Relaxed structures from a DFT study of interstitial H in amorphous In-Ga-Zn oxide (In:Ga:Zn = 3:1:1)

They can include metastable forms and reference structures, such as a clean host or a free molecule. Learned potentials proposed many of the starting structures, and made any amorphous part.

A periodic cell (Ga14HIn42O98Zn14, charge -1), relaxed in HSE06:
169
Lattice="13.011 0 0 0 13.011 0 0 0 13.011" pbc="T T T"
Zn 1.028 8.18 0.182
O 5.123 9.774 0.167
In 6.144 0.788 0.487
In 1.394 2.91 0.529
O 12.49 9.416 0.496
O 2.705 4.689 0.842
In 8.853 11.42 0.758
In 11.198 3.336 0.938
Zn 6.649 8.776 0.9
Ga 3.64 10.748 0.932
O 12.809 0.242 1.044
In 4.4 3.439 1.04
O 6.102 5.079 1.194
In 0.234 11.266 1.242
Zn 10.8 8.832 1.339
In 7.593 3.514 1.373
O 9.479 4.532 1.506
O 10.079 1.61 1.582
O 8.196 9.673 1.614
O 2.223 11.775 1.567
O 4.845 12.324 1.606
O 5.902 2.314 1.833
O 10.703 11.319 1.795
O 7.662 12.839 1.757
O 12.977 3.135 1.97
O 1.201 7.59 2.002
O 2.689 2.166 2.071
Zn 11.318 0.27 2.192
In 2.337 5.979 2.474
O 3.487 9.647 2.562
In 3.164 0.218 2.703
O 6.428 7.858 2.692
Ga 5.81 6.082 2.754
O 4.129 6.842 2.892
Zn 8.813 1.206 2.982
H 4.195 4.1 3.13
O 10.369 8.686 3.206
O 0.059 10.464 3.182
O 7.993 3.094 3.335
In 6.266 12.188 3.287
Ga 4.803 8.675 3.384
In 1.667 9.086 3.466
In 1.227 2.645 3.703
In 8.076 8.982 3.656
In 10.919 10.682 3.797
O 1.659 4.673 3.904
O 11.537 5.272 3.898
O 6.072 10.204 3.88
In 9.679 4.294 3.965
O 8.887 6.314 4.075
Zn 10.688 7.038 4.131
O 11.715 12.769 4.061
O 4.679 0.238 4.188
O 1.646 0.503 4.246
O 6.091 5.367 4.411
O 8.929 10.777 4.384
O 7.749 0.303 4.463
O 9.967 2.206 4.569
O 1.527 7.423 4.805
In 4.36 4.255 4.934
In 0.492 11.852 4.896
In 0.228 5.723 5.033
O 4.362 8.546 5.186
In 7.719 2.26 5.267
O 3.085 2.544 5.35
O 1.545 10.137 5.368
O 0.033 2.502 5.539
In 11.344 1.126 5.629
O 7.403 8.34 5.631
Ga 4.439 1.24 5.668
In 7.584 6.144 5.7
O 11.878 7.339 5.748
Ga 8.359 11.891 5.716
O 11.781 10.588 5.819
O 8.529 4.16 5.88
O 5.691 2.611 6.006
In 5.689 9.854 6.046
In 3.002 7.525 6.343
In 0.084 8.963 6.328
O 6.62 11.733 6.345
O 3.614 5.478 6.419
In 1.669 1.343 6.471
O 9.88 12.73 6.485
O 0.115 12.981 6.804
O 3.504 0.366 7.017
O 0.703 5.17 6.968
O 10.912 4.762 7.221
O 8.94 10.522 7.279
Ga 10.707 10.958 7.307
O 8.043 1.999 7.366
Ga 9.47 3.614 7.394
O 6.527 5.414 7.437
O 8.979 6.744 7.383
O 10.825 2.19 7.532
In 12.543 3.546 7.537
In 11.074 6.744 7.573
O 1.399 8.068 7.618
O 4.059 10.373 7.63
In 8.28 8.662 7.653
In 2.502 4.555 7.914
O 11.324 9.055 7.899
In 6.456 3.339 7.98
O 1.464 2.703 8.103
O 4.248 7.501 8.104
O 6.414 9.439 8.08
In 9.482 0.733 8.348
Zn 6.725 11.409 8.256
Ga 3.626 12.038 8.319
Ga 5.086 5.933 8.492
O 4.502 4.134 8.768
Zn 0.039 12.601 8.779
O 8.493 4.052 8.931
Ga 4.643 9.127 8.922
O 11.008 11.978 8.871
O 1.97 11.983 9.204
O 8.05 12.466 9.258
In 8.075 6.003 9.359
O 5.231 12.206 9.351
O 2.241 5.724 9.635
O 11.911 6.892 9.555
In 1.472 7.694 9.641
O 12.441 3.73 9.69
O 8.801 7.91 9.686
Ga 11.588 8.743 9.672
O 6.334 2.462 9.947
Zn 6.534 0.555 10.041
O 6.123 6.307 9.966
O 3.302 1.85 10.139
O 12.787 0.912 10.191
In 1.295 2.404 10.236
O 3.004 9.034 10.152
O 9.513 1.688 10.272
O 0.218 9.354 10.3
Zn 11.303 2.327 10.375
In 9.446 11.585 10.521
O 5.421 9.257 10.618
Ga 4.664 2.923 10.69
Zn 8.175 3.13 10.825
O 10.508 9.752 10.797
In 1.959 10.776 10.94
In 12.648 5.359 11.014
O 8.131 5.079 11.49
In 5.742 11.077 11.477
In 8.676 8.607 11.605
Zn 3.309 0.589 11.739
O 1.241 3.993 11.694
O 1.016 6.863 11.718
O 4.606 4.397 11.788
In 2.755 5.524 11.753
Ga 4.018 8.733 11.846
Zn 12.078 10.204 11.811
O 7.992 10.527 11.793
O 6.656 12.835 11.81
O 3.666 11.733 11.913
In 6.052 5.969 12.03
O 0.288 11.679 11.951
Ga 12.827 0.507 12.191
O 1.521 1.337 12.2
O 11.57 1.99 12.316
O 4.163 6.987 12.274
O 10.008 12.409 12.291
Zn 9.603 1.263 12.541
O 4.576 1.903 12.485
O 11.277 4.897 12.469
O 7.957 2.339 12.688
O 7.362 7.412 12.726
O 2.48 9.511 12.737
In 9.467 5.866 12.904
O 10.137 7.781 12.875

A periodic cell (Ga14HIn42O98Zn14, charge -1), relaxed in r2SCAN:
169
Lattice="13.011 0 0 0 13.011 0 0 0 13.011" pbc="T T T"
Zn 1.035 8.162 0.174
O 5.106 9.769 0.152
In 6.117 0.786 0.445
In 1.35 2.927 0.466
O 12.514 9.424 0.455
O 2.588 4.712 0.73
In 8.826 11.353 0.755
In 11.164 3.362 0.898
Zn 6.576 8.698 0.885
Ga 3.614 10.792 0.866
O 12.772 0.289 1.018
In 4.348 3.472 1.047
O 6.249 5.099 1.082
In 0.213 11.302 1.21
In 7.596 3.459 1.304
Zn 10.9 8.758 1.305
O 10.024 1.639 1.539
O 9.455 4.555 1.523
O 2.202 11.842 1.492
O 8.09 9.607 1.65
O 4.838 12.319 1.564
O 7.659 12.829 1.715
O 5.872 2.304 1.807
O 10.682 11.344 1.764
O 12.94 3.152 1.933
O 2.672 2.205 2.035
O 1.188 7.545 1.982
Zn 11.267 0.293 2.15
In 2.448 5.955 2.457
O 3.447 9.714 2.516
O 6.125 7.712 2.605
In 3.16 0.249 2.663
Ga 5.78 5.869 2.739
O 4.251 4.714 2.861
Zn 8.798 1.188 2.953
H 3.729 7.198 2.982
O 10.426 8.691 3.136
O 0.043 10.473 3.142
In 6.271 12.162 3.243
O 7.92 3.137 3.31
Ga 4.779 8.81 3.368
In 1.64 9.07 3.416
In 1.193 2.678 3.646
In 8.089 8.832 3.648
O 6.068 10.167 3.845
In 10.891 10.689 3.76
In 9.613 4.332 3.883
O 1.597 4.707 3.888
O 11.456 5.295 3.854
O 8.778 6.541 4.005
O 11.696 12.785 4.006
Zn 10.667 7.067 4.099
O 4.68 0.223 4.151
O 1.634 0.533 4.215
O 7.747 0.285 4.419
O 8.889 10.71 4.352
O 9.927 2.215 4.506
O 6.075 5.433 4.494
In 0.482 11.862 4.849
In 4.366 4.27 4.947
O 1.431 7.489 4.851
In 0.175 5.739 5.003
O 4.321 8.549 5.144
In 7.711 2.26 5.226
O 3.109 2.567 5.251
O 1.57 10.168 5.325
O 0.013 2.536 5.495
In 11.323 1.139 5.578
Ga 4.443 1.237 5.623
In 7.574 6.191 5.731
O 11.819 7.353 5.71
O 7.34 8.372 5.661
Ga 8.342 11.853 5.678
O 8.521 4.211 5.811
O 11.772 10.595 5.777
O 5.683 2.619 5.97
In 5.663 9.842 6.051
In 2.962 7.566 6.349
In 0.086 8.962 6.253
O 6.586 11.745 6.3
In 1.657 1.358 6.405
O 3.577 5.516 6.397
O 9.865 12.729 6.422
O 0.086 13 6.761
O 3.489 0.384 6.973
O 0.661 5.228 6.969
O 10.893 4.78 7.121
O 8.916 10.552 7.245
O 8.034 2.02 7.319
Ga 9.455 3.634 7.338
Ga 10.698 10.958 7.27
O 8.968 6.757 7.367
O 10.802 2.201 7.476
In 12.519 3.558 7.488
O 6.523 5.429 7.469
In 11.072 6.753 7.559
O 1.367 8.124 7.622
O 4.026 10.373 7.608
In 8.275 8.688 7.675
In 2.473 4.577 7.889
O 11.272 9.069 7.87
O 1.447 2.71 8.05
In 6.43 3.34 7.963
O 4.269 7.533 8.057
O 6.404 9.478 8.101
Zn 6.697 11.441 8.219
In 9.471 0.729 8.293
Ga 3.599 12.053 8.286
Ga 5.046 5.944 8.496
O 4.476 4.133 8.734
Zn 0.012 12.611 8.731
O 10.994 11.993 8.83
O 8.507 4.045 8.899
Ga 4.63 9.14 8.921
O 1.942 12.011 9.172
O 8.015 12.482 9.22
In 8.041 5.998 9.341
O 5.199 12.22 9.321
O 11.921 6.924 9.533
O 12.372 3.751 9.628
O 2.298 5.777 9.598
In 1.421 7.709 9.636
Ga 11.562 8.777 9.644
O 8.804 7.91 9.675
O 6.321 2.472 9.932
Zn 6.498 0.568 10.004
O 6.082 6.346 9.967
O 12.742 0.918 10.143
O 3.297 1.821 10.087
O 2.994 9.035 10.136
O 9.493 1.649 10.241
In 1.278 2.385 10.178
Zn 11.263 2.345 10.326
O 0.188 9.402 10.274
In 9.425 11.635 10.504
O 5.423 9.231 10.616
Ga 4.639 2.904 10.691
Zn 8.177 3.118 10.778
O 10.477 9.783 10.772
In 1.927 10.781 10.908
In 12.588 5.363 10.991
O 8.104 5.052 11.444
In 5.747 11.064 11.46
O 1.187 3.99 11.596
In 8.69 8.626 11.594
Zn 3.28 0.576 11.703
In 2.727 5.534 11.719
O 0.98 6.878 11.684
O 4.577 4.395 11.765
Ga 4.001 8.725 11.839
Zn 12.039 10.232 11.796
O 7.978 10.54 11.812
O 6.657 12.839 11.762
O 0.26 11.7 11.93
O 3.656 11.728 11.897
In 6.046 5.951 12.023
Ga 12.786 0.522 12.152
O 1.497 1.331 12.151
O 11.539 2.011 12.269
O 4.153 6.989 12.331
O 10.03 12.394 12.291
O 11.195 4.913 12.433
Zn 9.588 1.24 12.51
O 4.537 1.896 12.454
O 7.939 2.298 12.62
O 7.412 7.386 12.718
O 2.453 9.517 12.714
O 10.181 7.786 12.834
In 9.376 5.901 12.906

A periodic cell (Ga14HIn42O98Zn14, charge -1), relaxed in HSE06:
169
Lattice="13.011 0 0 0 13.011 0 0 0 13.011" pbc="T T T"
O 5.099 9.776 0.147
Zn 1.04 8.155 0.166
O 12.518 9.43 0.447
In 6.111 0.781 0.463
In 1.371 2.952 0.467
O 2.617 4.713 0.73
In 8.802 11.34 0.767
In 11.17 3.333 0.886
Zn 6.568 8.69 0.897
Ga 3.614 10.784 0.87
O 12.763 0.238 1.002
In 4.353 3.47 1.084
O 6.235 5.101 1.092
In 0.248 11.282 1.199
In 7.598 3.481 1.304
Zn 10.904 8.765 1.304
O 9.473 4.541 1.501
O 2.217 11.839 1.499
O 10.038 1.623 1.55
O 4.832 12.329 1.578
O 8.07 9.606 1.677
O 7.641 12.817 1.72
O 5.893 2.313 1.796
O 10.642 11.323 1.777
O 12.942 3.12 1.908
O 2.67 2.204 2.04
O 1.19 7.543 1.977
Zn 11.267 0.252 2.138
In 2.437 5.948 2.459
O 3.432 9.69 2.513
O 6.076 7.718 2.608
In 3.153 0.254 2.669
Ga 5.748 5.879 2.743
O 4.246 4.695 2.886
Zn 8.79 1.196 2.951
H 3.703 7.158 3.009
O 10.448 8.693 3.141
O 0.05 10.481 3.129
O 7.94 3.14 3.305
In 6.258 12.182 3.255
Ga 4.783 8.848 3.386
In 1.626 9.06 3.413
In 1.178 2.676 3.64
In 8.107 8.838 3.661
O 1.534 4.705 3.842
In 10.901 10.683 3.764
In 9.623 4.317 3.889
O 11.438 5.292 3.893
O 6.058 10.198 3.857
O 8.771 6.574 4.01
O 11.695 12.776 4.016
O 4.672 0.242 4.149
Zn 10.662 7.07 4.119
O 1.63 0.537 4.21
O 7.741 0.291 4.425
O 8.911 10.698 4.372
O 9.923 2.209 4.519
O 6.082 5.436 4.488
In 0.48 11.866 4.849
O 1.419 7.494 4.851
In 4.391 4.274 4.964
In 0.175 5.745 5.005
In 7.725 2.266 5.229
O 4.317 8.57 5.152
O 3.112 2.584 5.259
O 1.542 10.164 5.31
O 0.008 2.521 5.49
In 11.318 1.135 5.577
Ga 4.436 1.254 5.621
In 7.577 6.196 5.721
O 11.825 7.348 5.73
O 7.335 8.378 5.656
Ga 8.351 11.851 5.678
O 8.543 4.22 5.804
O 11.774 10.589 5.784
O 5.694 2.619 5.965
In 5.673 9.845 6.055
In 2.961 7.569 6.334
In 0.085 8.96 6.257
O 6.604 11.731 6.303
In 1.655 1.374 6.4
O 3.537 5.525 6.356
O 9.859 12.732 6.434
O 0.106 13.004 6.754
O 0.655 5.197 6.947
O 3.482 0.395 6.964
O 10.886 4.781 7.207
O 8.036 2.039 7.319
Ga 9.447 3.634 7.348
O 8.927 10.54 7.254
Ga 10.702 10.951 7.278
O 6.525 5.435 7.443
O 8.963 6.776 7.365
O 10.801 2.2 7.468
In 12.515 3.554 7.497
In 11.059 6.759 7.564
O 1.372 8.116 7.612
O 4.04 10.385 7.603
In 8.264 8.691 7.67
In 2.471 4.588 7.873
O 11.286 9.067 7.876
O 1.452 2.721 8.046
In 6.423 3.355 7.965
O 4.261 7.53 8.053
O 6.402 9.473 8.096
Zn 6.7 11.441 8.222
In 9.469 0.732 8.294
Ga 3.606 12.063 8.275
Ga 5.062 5.952 8.483
O 4.474 4.158 8.675
Zn 0.026 12.615 8.727
O 10.993 11.991 8.832
O 8.474 4.061 8.892
Ga 4.623 9.145 8.908
O 1.957 11.997 9.166
O 8.033 12.477 9.231
In 8.048 6.008 9.341
O 5.204 12.234 9.304
O 11.9 6.916 9.536
O 12.4 3.739 9.639
O 2.271 5.768 9.588
In 1.435 7.708 9.624
Ga 11.569 8.768 9.645
O 8.784 7.915 9.675
O 6.308 2.471 9.927
Zn 6.508 0.562 10.009
O 6.097 6.325 9.957
O 12.777 0.922 10.146
O 3.295 1.844 10.114
O 2.988 9.035 10.128
O 9.5 1.673 10.216
In 1.287 2.402 10.178
Zn 11.284 2.327 10.331
O 0.196 9.384 10.269
In 9.422 11.609 10.507
O 5.401 9.262 10.604
Ga 4.654 2.88 10.739
Zn 8.18 3.127 10.775
O 10.483 9.772 10.774
In 1.941 10.779 10.896
In 12.611 5.359 10.979
O 8.131 5.075 11.445
In 5.736 11.068 11.473
O 1.207 3.996 11.6
In 8.675 8.613 11.592
Zn 3.27 0.585 11.724
O 4.588 4.404 11.749
In 2.739 5.53 11.702
O 0.99 6.868 11.671
Ga 3.998 8.731 11.829
Zn 12.059 10.232 11.78
O 7.974 10.523 11.816
O 6.623 12.84 11.776
O 0.282 11.698 11.91
O 3.651 11.732 11.892
In 6.046 5.956 12.015
Ga 12.809 0.519 12.153
O 1.496 1.354 12.169
O 11.533 1.981 12.271
O 4.152 6.99 12.288
O 9.976 12.38 12.294
O 11.235 4.897 12.431
Zn 9.582 1.23 12.519
O 4.537 1.903 12.481
O 7.955 2.323 12.627
O 7.372 7.406 12.694
O 2.457 9.52 12.704
In 9.426 5.875 12.887
O 10.142 7.779 12.854
